Relaxed structures: AuSn4 with Cu on 2 of 4 Au sites and Zn on 5 of 16 Sn sites

The cell and atoms relaxed within their starting symmetry. The learned potential PET-MAD chose the sites of any additives.

The crystal (Au2Cu2Sn11Zn5), relaxed in r2SCAN:
20
Lattice="6.7225 -0.14 -0.1225 2.9986 8.1316 -0.0107 3.051 -1.1132 8.1465" pbc="T T T"
Au 6.565 -0.079 -0.058
Au 8.057 3.997 -0.022
Sn 7.114 6.666 0.038
Sn 5.542 2.593 0.133
Zn 3.36 3.315 1.638
Zn 4.972 7.464 1.574
Sn 6.36 0.69 2.625
Sn 7.407 3.554 2.674
Sn 4.939 5.109 3.172
Sn 3.526 1.01 3.343
Cu 8.167 -0.649 3.975
Cu 9.697 3.363 4.036
Zn 7.876 1.771 4.992
Sn 9.267 5.839 5.005
Sn 5.214 2.761 5.5
Sn 6.527 6.738 5.461
Zn 7.646 -0.361 6.412
Zn 9.119 3.506 6.455
Sn 5.289 0.376 7.698
Sn 6.797 4.43 7.795
